Relaxed structures: Cs3TeO3F3

In Cs3TeO3F3, one F atom in 9 was replaced by S or Cl. All runs used one cell of 30 atoms, in which the atoms and the lattice relaxed.

Cs3TeO3F3 (R3), relaxed in HSE06:
{"group": "R3", "cell": {"a": 6.778, "c": 16.62}, "sites": [["Cs", "3a", 0, 0, 0.0025], ["Cs", "3a", 0, 0, 0.2412], ["Cs", "3a", 0, 0, 0.4971], ["F", "9b", 0.1794, 0.7579, 0.3403], ["O", "9b", 0.0558, 0.4924, 0.4719], ["Te", "3a", 0, 0, 0.7573]]}

Cs3TeO3F3 (R3), relaxed in r2SCAN+D3(BJ):
{"group": "R3", "cell": {"a": 6.716, "c": 16.344}, "sites": [["Cs", "3a", 0, 0, 0.0002], ["Cs", "3a", 0, 0, 0.2439], ["Cs", "3a", 0, 0, 0.4962], ["F", "9b", 0.1821, 0.7641, 0.3389], ["O", "9b", 0.0514, 0.4959, 0.4733], ["Te", "3a", 0, 0, 0.7577]]}

Cs3TeO3F3 (R3), relaxed in HSEsol:
{"group": "R3", "cell": {"a": 6.678, "c": 16.288}, "sites": [["Cs", "3a", 0, 0, 0.0023], ["Cs", "3a", 0, 0, 0.2421], ["Cs", "3a", 0, 0, 0.4971], ["F", "9b", 0.1763, 0.7556, 0.3393], ["O", "9b", 0.0533, 0.4883, 0.4726], ["Te", "3a", 0, 0, 0.7573]]}

S substituting for F in Cs3TeO3F3 (R3), 1 in 9, spin-polarized, relaxed in HSE06:
30
Lattice="3.3818 5.8462 -0.0252 3.4392 -5.8799 0.1178 -0.228 0.2079 -17.2261" pbc="T T T"
F 1.933 2.606 -17.134
Cs 3.201 5.934 -17.141
F 3.498 0.627 -16.985
F 4.431 2.969 -16.944
Te 3.179 2.085 -15.639
O 1.832 1.071 -14.925
O 2.875 3.725 -14.884
O 4.639 1.492 -14.708
Cs 3.177 -1.796 -14.366
Cs 6.57 0.149 -13.107
F 1.88 -1.177 -11.523
Cs 3.133 2.142 -11.542
F 3.346 -3.237 -11.339
F 4.393 -0.942 -11.34
Te 3.099 -1.736 -10.001
O 1.689 -2.67 -9.305
O 2.883 -0.059 -9.303
O 4.539 -2.39 -9.081
Cs 6.536 0.21 -9.113
Cs 3.019 2.183 -7.473
S 5.706 0.822 -5.727
Cs 3.464 -1.803 -5.466
F 3.847 4.131 -5.153
F 1.707 0.564 -5.104
Te 0.124 -0.099 -3.986
O 3.218 -4.185 -3.407
O 5.499 -0.981 -3.143
O 1.401 -0.567 -2.771
Cs 3.467 1.882 -2.838
Cs 3.492 -2.035 -1.415

S substituting for F in Cs3TeO3F3 (R3), 1 in 9, spin-polarized, relaxed in PBEsol:
30
Lattice="3.3453 5.7743 -0.0224 3.3974 -5.805 0.1162 -0.2321 0.202 -16.9667" pbc="T T T"
F 1.858 2.59 -16.888
Cs 3.15 5.853 -16.879
F 3.457 0.596 -16.779
F 4.388 2.97 -16.716
Te 3.138 2.051 -15.396
O 1.79 1.012 -14.674
O 2.832 3.695 -14.61
O 4.624 1.447 -14.477
Cs 3.136 -1.782 -14.136
Cs 6.491 0.146 -12.883
F 1.81 -1.165 -11.373
Cs 3.084 2.116 -11.373
F 3.324 -3.231 -11.193
F 4.352 -0.894 -11.192
Te 3.054 -1.717 -9.835
O 1.644 -2.681 -9.135
O 2.818 -0.026 -9.131
Cs 6.447 0.211 -8.972
O 4.519 -2.361 -8.91
Cs 2.975 2.157 -7.334
S 5.615 0.84 -5.672
Cs 3.437 -1.773 -5.396
F 1.727 0.585 -5.066
F 3.825 4.037 -5.111
Te 0.123 -0.097 -3.938
O 3.167 -4.089 -3.349
O 5.417 -0.995 -3.077
Cs 3.427 1.862 -2.79
O 1.417 -0.552 -2.707
Cs 3.45 -2.017 -1.387

S substituting for F in Cs3TeO3F3 (R3), 1 in 9, spin-polarized, relaxed in r2SCAN:
30
Lattice="3.3606 5.8185 -0.0198 3.416 -5.851 0.1194 -0.246 0.2031 -17.0802" pbc="T T T"
F 1.881 2.644 -16.974
Cs 3.147 5.91 -17.006
F 3.399 0.616 -16.873
F 4.398 2.939 -16.823
Te 3.141 2.071 -15.499
O 1.773 1.086 -14.771
O 2.897 3.716 -14.719
O 4.606 1.424 -14.598
Cs 3.137 -1.794 -14.237
Cs 6.506 0.148 -12.955
Cs 3.082 2.133 -11.46
F 1.826 -1.118 -11.413
F 3.236 -3.232 -11.276
F 4.356 -0.963 -11.276
Te 3.059 -1.733 -9.91
O 1.628 -2.634 -9.196
O 2.913 -0.049 -9.191
Cs 6.474 0.199 -9.053
O 4.503 -2.445 -9.024
Cs 2.966 2.176 -7.368
S 5.666 0.828 -5.698
Cs 3.448 -1.79 -5.42
F 1.725 0.568 -5.079
F 3.821 4.093 -5.128
Te 0.137 -0.1 -3.955
O 3.24 -4.151 -3.343
O 5.462 -0.973 -3.089
O 1.427 -0.595 -2.751
Cs 3.452 1.88 -2.784
Cs 3.476 -2.033 -1.371

S substituting for F in Cs3TeO3F3 (R3), 1 in 9, spin-polarized, relaxed in r2SCAN+D3(BJ):
30
Lattice="3.3466 5.7904 -0.021 3.4024 -5.8231 0.1169 -0.2377 0.202 -16.9332" pbc="T T T"
Cs 3.136 5.885 -16.867
F 1.864 2.626 -16.831
F 3.38 0.6 -16.733
F 4.379 2.919 -16.703
Te 3.134 2.06 -15.367
O 1.772 1.081 -14.623
O 2.899 3.707 -14.591
O 4.604 1.417 -14.475
Cs 3.133 -1.786 -14.123
Cs 6.483 0.147 -12.832
Cs 3.072 2.124 -11.367
F 1.82 -1.111 -11.313
F 3.227 -3.221 -11.174
F 4.346 -0.957 -11.177
Te 3.051 -1.723 -9.812
O 1.62 -2.621 -9.096
O 2.907 -0.041 -9.094
Cs 6.459 0.192 -8.971
O 4.493 -2.433 -8.925
Cs 2.957 2.169 -7.288
S 5.646 0.825 -5.671
Cs 3.44 -1.782 -5.428
F 3.818 4.063 -5.09
F 1.729 0.563 -5.048
Te 0.14 -0.099 -3.927
O 3.226 -4.12 -3.332
O 5.436 -0.97 -3.067
Cs 3.439 1.87 -2.761
O 1.423 -0.583 -2.716
Cs 3.462 -2.031 -1.366

S substituting for F in Cs3TeO3F3 (R3), 1 in 9, spin-polarized, relaxed in HSEsol:
30
Lattice="3.3308 5.7536 -0.0231 3.3786 -5.7817 0.1227 -0.2459 0.2121 -16.928" pbc="T T T"
F 1.852 2.586 -16.819
Cs 3.126 5.841 -16.833
F 3.41 0.628 -16.727
F 4.328 2.948 -16.67
Te 3.113 2.05 -15.368
O 1.787 1.029 -14.648
O 2.822 3.671 -14.587
O 4.584 1.451 -14.475
Cs 3.11 -1.769 -14.109
Cs 6.446 0.154 -12.854
F 1.823 -1.131 -11.327
Cs 3.053 2.119 -11.337
F 3.258 -3.183 -11.16
F 4.313 -0.919 -11.15
Te 3.028 -1.702 -9.826
O 1.619 -2.626 -9.135
O 2.829 -0.035 -9.122
Cs 6.41 0.219 -8.951
O 4.46 -2.371 -8.918
Cs 2.953 2.161 -7.327
S 5.595 0.838 -5.632
Cs 3.419 -1.763 -5.352
F 3.798 4.059 -5.07
F 1.69 0.571 -5.027
Te 0.124 -0.091 -3.92
O 3.149 -4.085 -3.35
O 5.399 -0.969 -3.066
Cs 3.415 1.857 -2.78
O 1.398 -0.547 -2.708
Cs 3.432 -2.011 -1.377

Cl substituting for F in Cs3TeO3F3 (R3), 1 in 9, relaxed in HSE06:
30
Lattice="3.3584 5.7918 0.0052 3.4082 -5.8206 0.139 -0.3527 0.189 -17.6209" pbc="T T T"
F 1.86 2.636 -17.475
Cs -0.259 0.107 -17.446
F 3.373 0.628 -17.347
F 4.355 2.946 -17.25
Te 3.076 2.065 -15.972
O 1.701 1.069 -15.292
O 2.8 3.697 -15.195
O 4.518 1.421 -15.048
Cs 3.064 -1.772 -14.656
Cs 6.428 0.156 -13.358
F 1.782 -1.072 -11.777
Cs 2.995 2.136 -11.758
F 3.124 -3.209 -11.625
F 4.302 -0.978 -11.604
Te 2.974 -1.714 -10.264
O 1.517 -2.574 -9.571
O 2.856 -0.036 -9.55
O 4.381 -2.468 -9.371
Cs 6.355 0.212 -9.301
Cs 2.919 2.183 -7.677
Cl 5.484 0.699 -5.969
Cs 3.361 -1.939 -5.364
F 1.54 0.569 -5.22
F 3.66 4.176 -5.226
Te 0.132 -0.083 -3.973
O 3.375 -4.191 -3.221
O 5.344 -0.859 -3.227
O 1.407 -0.809 -2.898
Cs 3.496 1.846 -2.872
Cs 3.515 -2.024 -1.343

Cl substituting for F in Cs3TeO3F3 (R3), 1 in 9, relaxed in PBEsol:
30
Lattice="3.3199 5.7182 0.0063 3.368 -5.7459 0.1346 -0.3457 0.1815 -17.3504" pbc="T T T"
F 1.815 2.604 -17.256
Cs -0.262 0.102 -17.207
F 3.362 0.588 -17.113
F 4.336 2.941 -17
Te 3.036 2.037 -15.723
O 1.648 1.021 -15.049
O 2.736 3.682 -14.941
O 4.486 1.395 -14.776
Cs 3.022 -1.751 -14.418
Cs 6.354 0.152 -13.14
F 1.723 -1.044 -11.609
Cs 2.961 2.106 -11.581
F 3.093 -3.203 -11.468
F 4.276 -0.941 -11.446
Te 2.94 -1.695 -10.084
O 1.475 -2.572 -9.384
O 2.82 -0.001 -9.362
O 4.37 -2.454 -9.194
Cs 6.284 0.207 -9.176
Cs 2.877 2.161 -7.518
Cl 5.422 0.688 -5.901
Cs 3.32 -1.913 -5.278
F 1.573 0.585 -5.186
F 3.628 4.067 -5.193
Te 0.131 -0.084 -3.93
O 3.34 -4.107 -3.155
O 5.261 -0.875 -3.161
O 1.429 -0.821 -2.856
Cs 3.446 1.827 -2.822
Cs 3.473 -1.997 -1.319

Cl substituting for F in Cs3TeO3F3 (R3), 1 in 9, relaxed in r2SCAN:
30
Lattice="3.341 5.7669 0.0045 3.3956 -5.7985 0.1374 -0.3504 0.1898 -17.3855" pbc="T T T"
Cs -0.267 0.114 -17.256
F 1.838 2.661 -17.253
F 3.317 0.617 -17.146
F 4.347 2.921 -17.05
Te 3.06 2.059 -15.756
O 1.664 1.088 -15.064
O 2.825 3.7 -14.967
O 4.501 1.377 -14.844
Cs 3.047 -1.765 -14.454
Cs 6.395 0.158 -13.148
F 1.746 -1.035 -11.614
Cs 2.976 2.131 -11.637
F 3.066 -3.198 -11.49
F 4.278 -0.979 -11.478
Te 2.954 -1.703 -10.11
O 1.489 -2.551 -9.402
O 2.874 -0.018 -9.389
O 4.371 -2.484 -9.24
Cs 6.322 0.208 -9.198
Cs 2.88 2.188 -7.528
Cl 5.454 0.7 -5.893
Cs 3.35 -1.932 -5.311
F 1.561 0.57 -5.192
F 3.646 4.132 -5.197
Te 0.151 -0.093 -3.929
O 5.341 -0.88 -3.154
O 3.402 -4.179 -3.149
O 1.448 -0.835 -2.877
Cs 3.479 1.839 -2.807
Cs 3.508 -2.021 -1.304

Cl substituting for F in Cs3TeO3F3 (R3), 1 in 9, relaxed in r2SCAN+D3(BJ):
30
Lattice="3.3258 5.7421 0.0041 3.3828 -5.7751 0.135 -0.3451 0.1879 -17.2174" pbc="T T T"
Cs -0.263 0.116 -17.107
F 1.824 2.649 -17.091
F 3.3 0.609 -16.99
F 4.329 2.908 -16.902
Te 3.05 2.049 -15.602
O 1.658 1.08 -14.904
O 2.821 3.689 -14.814
O 4.493 1.367 -14.697
Cs 3.04 -1.762 -14.32
Cs 6.371 0.155 -13.007
F 1.745 -1.025 -11.502
Cs 2.965 2.12 -11.534
F 3.049 -3.191 -11.372
F 4.272 -0.985 -11.361
Te 2.943 -1.697 -9.996
O 1.472 -2.534 -9.291
O 2.872 -0.011 -9.279
O 4.351 -2.484 -9.12
Cs 6.305 0.199 -9.103
Cs 2.865 2.181 -7.433
Cl 5.432 0.697 -5.85
Cs 3.336 -1.923 -5.303
F 1.563 0.568 -5.163
F 3.632 4.107 -5.167
Te 0.152 -0.092 -3.902
O 3.394 -4.156 -3.123
O 5.316 -0.881 -3.127
O 1.448 -0.834 -2.851
Cs 3.464 1.832 -2.781
Cs 3.495 -2.014 -1.294

Cl substituting for F in Cs3TeO3F3 (R3), 1 in 9, relaxed in HSEsol:
30
Lattice="3.3026 5.7028 0.0047 3.3437 -5.7266 0.1394 -0.3525 0.1906 -17.3245" pbc="T T T"
Cs -0.259 0.113 -17.154
F 1.793 2.632 -17.163
F 3.258 0.615 -17.076
F 4.272 2.892 -16.997
Te 3.021 2.039 -15.705
O 1.649 1.073 -14.998
O 2.795 3.666 -14.919
O 4.463 1.368 -14.819
Cs 3.005 -1.742 -14.411
Cs 6.305 0.164 -13.111
F 1.742 -1.015 -11.581
Cs 2.924 2.114 -11.56
F 3.02 -3.16 -11.436
F 4.238 -0.98 -11.416
Te 2.909 -1.679 -10.086
O 1.439 -2.501 -9.394
O 2.834 -0.005 -9.374
O 4.295 -2.463 -9.203
Cs 6.23 0.216 -9.152
Cs 2.852 2.16 -7.527
Cl 5.391 0.693 -5.861
Cs 3.31 -1.909 -5.25
F 1.537 0.562 -5.161
F 3.599 4.093 -5.164
Te 0.136 -0.083 -3.923
O 3.33 -4.108 -3.158
O 5.241 -0.849 -3.161
O 1.411 -0.813 -2.863
Cs 3.436 1.82 -2.812
Cs 3.455 -1.992 -1.316
